Relaxed structures from a DFT study of cyclo[CH2CH2CHCHCH] adsorbed on Si-terminated NbSi2(10-12)

They can include metastable forms and reference structures, such as a clean host or a free molecule. Learned potentials proposed many of the starting structures, and made any amorphous part.

A slab (C5H7Nb27Si60), relaxed in rev-vdW-DF2 with the first 45 atoms held:
99
Lattice="14.3393 0 0 -4.658 10.7008 0 0 0 25" pbc="T T F"
Si 10.837 1.617 6
Si 6.56 2.243 6.037
Si -0.275 5.184 6
Si 9.787 5.81 6.037
Si 2.952 8.751 6
Si -1.325 9.377 6.037
Si 13.782 0.504 6.487
Si 2.67 4.071 6.487
Si 5.897 7.638 6.487
Nb 8.364 0.541 6.881
Si 4.105 1.081 6.863
Nb 11.592 4.108 6.881
Si 7.332 4.648 6.863
Nb 0.479 7.674 6.881
Si 10.559 8.215 6.863
Nb 0.284 2.986 7.313
Nb 3.511 6.553 7.313
Nb 6.738 10.12 7.313
Nb 1.702 0.082 7.744
Nb 4.929 3.648 7.744
Nb 8.156 7.215 7.744
Si 9.119 3.031 7.763
Si -1.993 6.598 7.763
Si 1.234 10.165 7.763
Si 12.238 1.901 8.138
Si 1.126 5.468 8.138
Si 4.353 9.035 8.138
Si 6.803 2.023 8.588
Si 2.526 2.649 8.626
Si 10.03 5.59 8.588
Si 5.753 6.216 8.626
Si -1.082 9.157 8.588
Si 8.981 9.783 8.626
Si 9.748 0.911 9.076
Si -1.364 4.478 9.076
Si 1.863 8.045 9.076
Nb 4.331 0.947 9.47
Si 0.071 1.487 9.451
Nb 7.558 4.514 9.47
Si 3.298 5.054 9.451
Nb 10.785 8.081 9.47
Si 6.525 8.621 9.451
Nb 10.589 3.393 9.901
Nb -0.523 6.96 9.901
Nb 2.704 10.526 9.901
Nb 12.011 0.492 10.313
Si 5.074 3.422 10.319
Nb 0.888 4.061 10.303
Si 8.32 7.004 10.321
Si -2.811 10.552 10.318
Nb 4.136 7.667 10.427
Si 8.223 2.278 10.723
Si 11.456 5.879 10.711
Si 0.301 9.442 10.705
Si 6.027 5.974 11.136
Si 2.721 2.429 11.231
Si 12.834 3.052 11.16
Si 1.742 6.644 11.211
Si 4.989 10.281 11.188
Si 9.196 9.572 11.255
Si 5.719 1.336 11.717
Si 8.957 4.919 11.677
Si -2.196 8.464 11.722
Nb 0.311 1.38 12.033
Nb 3.527 4.918 12.045
Nb 6.798 8.505 12.008
Si 2.428 9.027 12.112
Si 10.433 1.918 12.231
Si -0.651 5.464 12.209
Nb 3.338 0.21 12.399
Nb 6.574 3.787 12.386
Nb 9.801 7.34 12.42
Nb 11.206 4.463 12.832
Nb 7.952 0.862 12.929
Si 1.149 3.775 12.937
Nb 0.053 8.001 12.871
Si 12.273 0.211 12.961
Si 4.174 2.62 13.194
Si 4.896 6.855 13.15
Si -3.702 9.772 13.233
Si 7.399 6.208 13.263
Si 4.567 9.192 13.29
Si 12.861 2.627 13.548
Si 0.97 10.397 13.546
Si 8.873 3.295 13.608
Si 1.624 6.11 13.588
Si -2.211 6.853 13.61
H 9.878 0.854 15.174
C 8.97 1.451 15.274
C 7.704 0.934 15.533
H 5.934 2.238 15.495
C 9.014 2.941 15.505
H 2.895 10.577 15.747
H 9.941 3.297 15.971
H 7.24 4.178 15.996
C 6.804 2.008 16.128
C 7.73 3.244 16.31
H 6.399 1.661 17.093
H 8.002 3.362 17.371

A slab (C5H7Nb27Si60), relaxed in rev-vdW-DF2 with the first 45 atoms held:
99
Lattice="14.3393 0 0 -4.658 10.7008 0 0 0 25" pbc="T T F"
Si 10.837 1.617 6
Si 6.56 2.243 6.037
Si -0.275 5.184 6
Si 9.787 5.81 6.037
Si 2.952 8.751 6
Si -1.325 9.377 6.037
Si 13.782 0.504 6.487
Si 2.67 4.071 6.487
Si 5.897 7.638 6.487
Nb 8.364 0.541 6.881
Si 4.105 1.081 6.863
Nb 11.592 4.108 6.881
Si 7.332 4.648 6.863
Nb 0.479 7.674 6.881
Si 10.559 8.215 6.863
Nb 0.284 2.986 7.313
Nb 3.511 6.553 7.313
Nb 6.738 10.12 7.313
Nb 1.702 0.082 7.744
Nb 4.929 3.648 7.744
Nb 8.156 7.215 7.744
Si 9.119 3.031 7.763
Si -1.993 6.598 7.763
Si 1.234 10.165 7.763
Si 12.238 1.901 8.138
Si 1.126 5.468 8.138
Si 4.353 9.035 8.138
Si 6.803 2.023 8.588
Si 2.526 2.649 8.626
Si 10.03 5.59 8.588
Si 5.753 6.216 8.626
Si -1.082 9.157 8.588
Si 8.981 9.783 8.626
Si 9.748 0.911 9.076
Si -1.364 4.478 9.076
Si 1.863 8.045 9.076
Nb 4.331 0.947 9.47
Si 0.071 1.487 9.451
Nb 7.558 4.514 9.47
Si 3.298 5.054 9.451
Nb 10.785 8.081 9.47
Si 6.525 8.621 9.451
Nb 10.589 3.393 9.901
Nb -0.523 6.96 9.901
Nb 2.704 10.526 9.901
Nb 12.007 0.5 10.319
Si 5.08 3.419 10.33
Nb 0.887 4.057 10.313
Si 8.299 6.997 10.316
Nb 4.118 7.622 10.307
Si -2.804 10.563 10.321
Si 8.217 2.299 10.708
Si 11.441 5.891 10.698
Si 0.333 9.438 10.713
Si 12.843 3.113 11.23
Si 5.957 5.989 11.246
Si 1.722 6.63 11.177
Si 9.192 9.559 11.227
Si 4.954 10.2 11.189
Si 2.727 2.43 11.257
Si 5.708 1.327 11.715
Si 8.917 4.912 11.715
Si -2.173 8.474 11.682
Nb 0.308 1.376 12.031
Nb 3.533 4.941 12.037
Nb 6.755 8.492 12.033
Si 10.484 1.874 12.204
Si -0.675 5.47 12.198
Si 2.571 9.024 12.205
Nb 3.352 0.204 12.408
Nb 6.575 3.78 12.434
Nb 9.799 7.347 12.393
Si 12.312 0.094 12.933
Nb 7.97 0.863 12.852
Si 1.147 3.784 12.948
Nb 11.168 4.465 12.896
Si 4.378 7.321 12.947
Nb 0.071 8.008 12.867
Si 4.199 2.632 13.214
Si 7.399 6.208 13.225
Si -3.689 9.767 13.203
Si 8.896 3.243 13.55
Si 12.713 2.33 13.611
Si 1.694 6.159 13.57
Si -2.226 6.918 13.574
Si 4.852 9.651 13.571
Si 1.026 10.418 13.596
C 11.676 4.156 15.077
H 9.906 1.533 15.171
C 10.221 3.748 15.151
C 12.521 2.919 15.414
H 9.606 4.511 15.645
H 11.923 5.065 15.639
H -0.834 3.174 15.834
C 10.203 2.348 15.854
H 11.886 1.021 16.371
C 11.639 2.095 16.355
H 9.458 2.354 16.663
H 11.758 2.483 17.382

A slab (C5H7Nb27Si60), relaxed in rev-vdW-DF2 with the first 45 atoms held:
99
Lattice="14.3393 0 0 -4.658 10.7008 0 0 0 25" pbc="T T F"
Si 10.837 1.617 6
Si 6.56 2.243 6.037
Si -0.275 5.184 6
Si 9.787 5.81 6.037
Si 2.952 8.751 6
Si -1.325 9.377 6.037
Si 13.782 0.504 6.487
Si 2.67 4.071 6.487
Si 5.897 7.638 6.487
Nb 8.364 0.541 6.881
Si 4.105 1.081 6.863
Nb 11.592 4.108 6.881
Si 7.332 4.648 6.863
Nb 0.479 7.674 6.881
Si 10.559 8.215 6.863
Nb 0.284 2.986 7.313
Nb 3.511 6.553 7.313
Nb 6.738 10.12 7.313
Nb 1.702 0.082 7.744
Nb 4.929 3.648 7.744
Nb 8.156 7.215 7.744
Si 9.119 3.031 7.763
Si -1.993 6.598 7.763
Si 1.234 10.165 7.763
Si 12.238 1.901 8.138
Si 1.126 5.468 8.138
Si 4.353 9.035 8.138
Si 6.803 2.023 8.588
Si 2.526 2.649 8.626
Si 10.03 5.59 8.588
Si 5.753 6.216 8.626
Si -1.082 9.157 8.588
Si 8.981 9.783 8.626
Si 9.748 0.911 9.076
Si -1.364 4.478 9.076
Si 1.863 8.045 9.076
Nb 4.331 0.947 9.47
Si 0.071 1.487 9.451
Nb 7.558 4.514 9.47
Si 3.298 5.054 9.451
Nb 10.785 8.081 9.47
Si 6.525 8.621 9.451
Nb 10.589 3.393 9.901
Nb -0.523 6.96 9.901
Nb 2.704 10.526 9.901
Nb 12.016 0.485 10.306
Si 5.087 3.427 10.317
Nb 0.894 4.057 10.299
Si 8.304 6.987 10.319
Nb 4.118 7.625 10.305
Si -2.792 10.575 10.313
Si 8.219 2.302 10.707
Si 11.442 5.863 10.701
Si 0.342 9.434 10.704
Si 2.736 2.44 11.242
Si 12.831 3.052 11.16
Si 5.946 5.991 11.239
Si 1.727 6.635 11.176
Si 4.954 10.197 11.175
Si 9.183 9.547 11.326
Si 5.717 1.34 11.704
Si 8.926 4.893 11.702
Si -2.212 8.461 11.784
Nb 0.316 1.412 12.008
Nb 3.538 4.95 12.04
Nb 6.766 8.508 12.04
Si 10.443 1.875 12.208
Si -0.619 5.443 12.183
Si 2.576 9.024 12.2
Nb 3.379 0.211 12.378
Nb 6.585 3.767 12.399
Nb 9.801 7.283 12.475
Nb 11.191 4.418 12.813
Nb 0.093 8.032 12.841
Si 12.254 0.239 12.932
Nb 7.968 0.881 12.858
Si 1.17 3.794 12.94
Si 4.382 7.357 12.944
Si 4.191 2.635 13.21
Si 7.371 6.2 13.207
Si -3.635 9.948 13.233
Si 12.832 2.608 13.567
Si 8.928 3.296 13.599
Si 1.706 6.177 13.574
Si -2.214 6.726 13.63
Si 4.903 9.711 13.576
Si 1.046 10.433 13.582
C 10.495 7.721 14.814
H 9.645 7.047 15.03
C 10.308 9.211 14.974
H 9.251 9.462 15.166
C -2.523 7.349 15.434
H -1.099 9.033 15.443
H -2.736 10.677 16.027
H -2.551 6.469 16.09
C -1.916 8.623 16.055
C -3.083 9.634 16.115
H -1.494 8.417 17.049
H -3.619 9.542 17.075

A slab (C5H7Nb27Si60), relaxed in rev-vdW-DF2 with the first 45 atoms held:
99
Lattice="14.3393 0 0 -4.658 10.7008 0 0 0 25" pbc="T T F"
Si 10.837 1.617 6
Si 6.56 2.243 6.037
Si -0.275 5.184 6
Si 9.787 5.81 6.037
Si 2.952 8.751 6
Si -1.325 9.377 6.037
Si 13.782 0.504 6.487
Si 2.67 4.071 6.487
Si 5.897 7.638 6.487
Nb 8.364 0.541 6.881
Si 4.105 1.081 6.863
Nb 11.592 4.108 6.881
Si 7.332 4.648 6.863
Nb 0.479 7.674 6.881
Si 10.559 8.215 6.863
Nb 0.284 2.986 7.313
Nb 3.511 6.553 7.313
Nb 6.738 10.12 7.313
Nb 1.702 0.082 7.744
Nb 4.929 3.648 7.744
Nb 8.156 7.215 7.744
Si 9.119 3.031 7.763
Si -1.993 6.598 7.763
Si 1.234 10.165 7.763
Si 12.238 1.901 8.138
Si 1.126 5.468 8.138
Si 4.353 9.035 8.138
Si 6.803 2.023 8.588
Si 2.526 2.649 8.626
Si 10.03 5.59 8.588
Si 5.753 6.216 8.626
Si -1.082 9.157 8.588
Si 8.981 9.783 8.626
Si 9.748 0.911 9.076
Si -1.364 4.478 9.076
Si 1.863 8.045 9.076
Nb 4.331 0.947 9.47
Si 0.071 1.487 9.451
Nb 7.558 4.514 9.47
Si 3.298 5.054 9.451
Nb 10.785 8.081 9.47
Si 6.525 8.621 9.451
Nb 10.589 3.393 9.901
Nb -0.523 6.96 9.901
Nb 2.704 10.526 9.901
Nb 12.003 0.488 10.307
Si 5.082 3.429 10.321
Nb 0.895 4.067 10.32
Si 8.308 6.986 10.33
Nb 4.114 7.625 10.313
Si -2.813 10.564 10.316
Si 8.218 2.304 10.713
Si 11.444 5.867 10.708
Si 0.329 9.458 10.698
Si 2.738 2.425 11.227
Si 12.839 3.067 11.189
Si 1.731 6.681 11.231
Si 9.184 9.557 11.247
Si 4.949 10.197 11.178
Si 5.954 5.997 11.256
Si 5.712 1.341 11.682
Si 8.935 4.894 11.715
Si -2.196 8.479 11.715
Nb 0.301 1.359 12.034
Nb 3.535 4.943 12.031
Nb 6.76 8.508 12.037
Si 10.455 1.891 12.205
Si -0.629 5.442 12.204
Si 2.552 9.037 12.198
Nb 3.345 0.214 12.394
Nb 6.579 3.772 12.408
Nb 9.802 7.347 12.434
Si 12.263 0.187 12.947
Nb 7.956 0.874 12.868
Si 1.201 3.662 12.935
Nb 11.198 4.431 12.853
Si 4.376 7.351 12.948
Nb 0.055 8.034 12.895
Si 4.196 2.634 13.203
Si 7.426 6.2 13.215
Si -3.713 9.775 13.225
Si -2.216 6.811 13.55
Si 12.735 2.516 13.572
Si 8.911 3.285 13.597
Si 1.601 5.897 13.609
Si 4.92 9.725 13.57
Si 1.001 10.485 13.574
C 0.565 7.733 15.075
H -1.183 5.102 15.163
C -0.888 7.318 15.15
C 1.416 6.498 15.409
H -1.506 8.079 15.645
H 0.809 8.641 15.639
H 2.403 6.757 15.821
C -0.898 5.918 15.851
H 0.792 4.606 16.388
C 0.538 5.678 16.358
H -1.648 5.913 16.656
H 0.653 6.081 17.38

A slab (C5H7Nb27Si60), relaxed in rev-vdW-DF2 with the first 45 atoms held:
99
Lattice="14.3393 0 0 -4.658 10.7008 0 0 0 25" pbc="T T F"
Si 10.837 1.617 6
Si 6.56 2.243 6.037
Si -0.275 5.184 6
Si 9.787 5.81 6.037
Si 2.952 8.751 6
Si -1.325 9.377 6.037
Si 13.782 0.504 6.487
Si 2.67 4.071 6.487
Si 5.897 7.638 6.487
Nb 8.364 0.541 6.881
Si 4.105 1.081 6.863
Nb 11.592 4.108 6.881
Si 7.332 4.648 6.863
Nb 0.479 7.674 6.881
Si 10.559 8.215 6.863
Nb 0.284 2.986 7.313
Nb 3.511 6.553 7.313
Nb 6.738 10.12 7.313
Nb 1.702 0.082 7.744
Nb 4.929 3.648 7.744
Nb 8.156 7.215 7.744
Si 9.119 3.031 7.763
Si -1.993 6.598 7.763
Si 1.234 10.165 7.763
Si 12.238 1.901 8.138
Si 1.126 5.468 8.138
Si 4.353 9.035 8.138
Si 6.803 2.023 8.588
Si 2.526 2.649 8.626
Si 10.03 5.59 8.588
Si 5.753 6.216 8.626
Si -1.082 9.157 8.588
Si 8.981 9.783 8.626
Si 9.748 0.911 9.076
Si -1.364 4.478 9.076
Si 1.863 8.045 9.076
Nb 4.331 0.947 9.47
Si 0.071 1.487 9.451
Nb 7.558 4.514 9.47
Si 3.298 5.054 9.451
Nb 10.785 8.081 9.47
Si 6.525 8.621 9.451
Nb 10.589 3.393 9.901
Nb -0.523 6.96 9.901
Nb 2.704 10.526 9.901
Nb 12.005 0.49 10.309
Si 5.087 3.433 10.313
Nb 0.896 4.07 10.32
Si 8.307 6.989 10.314
Nb 4.118 7.628 10.309
Si -2.8 10.55 10.32
Si 8.221 2.306 10.705
Si 11.452 5.858 10.704
Si 0.335 9.44 10.733
Si 1.722 6.638 11.141
Si 12.841 3.062 11.185
Si 9.184 9.566 11.234
Si 4.954 10.196 11.174
Si 2.721 2.439 11.257
Si 5.955 6.002 11.254
Si 5.721 1.346 11.674
Si 8.925 4.892 11.7
Si -2.144 8.441 11.778
Nb 0.315 1.383 12.034
Nb 3.545 4.946 12.026
Nb 6.77 8.514 12.034
Si 10.457 1.876 12.206
Si 2.574 9.035 12.214
Si -0.683 5.506 12.261
Nb 3.356 0.218 12.391
Nb 6.578 3.774 12.399
Nb 9.792 7.338 12.391
Nb 11.168 4.406 12.819
Si 12.288 0.195 12.95
Nb 7.968 0.883 12.855
Si 4.394 7.373 12.937
Nb 0.137 8.037 12.939
Si 1.127 3.795 12.96
Si 4.215 2.636 13.193
Si 7.442 6.206 13.203
Si -3.734 9.793 13.203
Si 1.781 6.177 13.488
Si 12.748 2.538 13.573
Si 8.906 3.287 13.589
Si 4.941 9.751 13.573
Si 1.042 10.521 13.567
Si -2.342 6.732 13.666
H -1.2 9.285 15.139
H -0.758 5.16 15.34
C -0.853 8.271 15.347
C -1.794 7.11 15.478
C 0.424 7.945 15.721
H 1.246 8.659 15.793
C -0.917 5.966 16.074
H -2.685 7.343 16.083
H 1.299 5.972 16.221
C 0.437 6.619 16.446
H -1.411 5.503 16.939
H 0.493 6.843 17.528
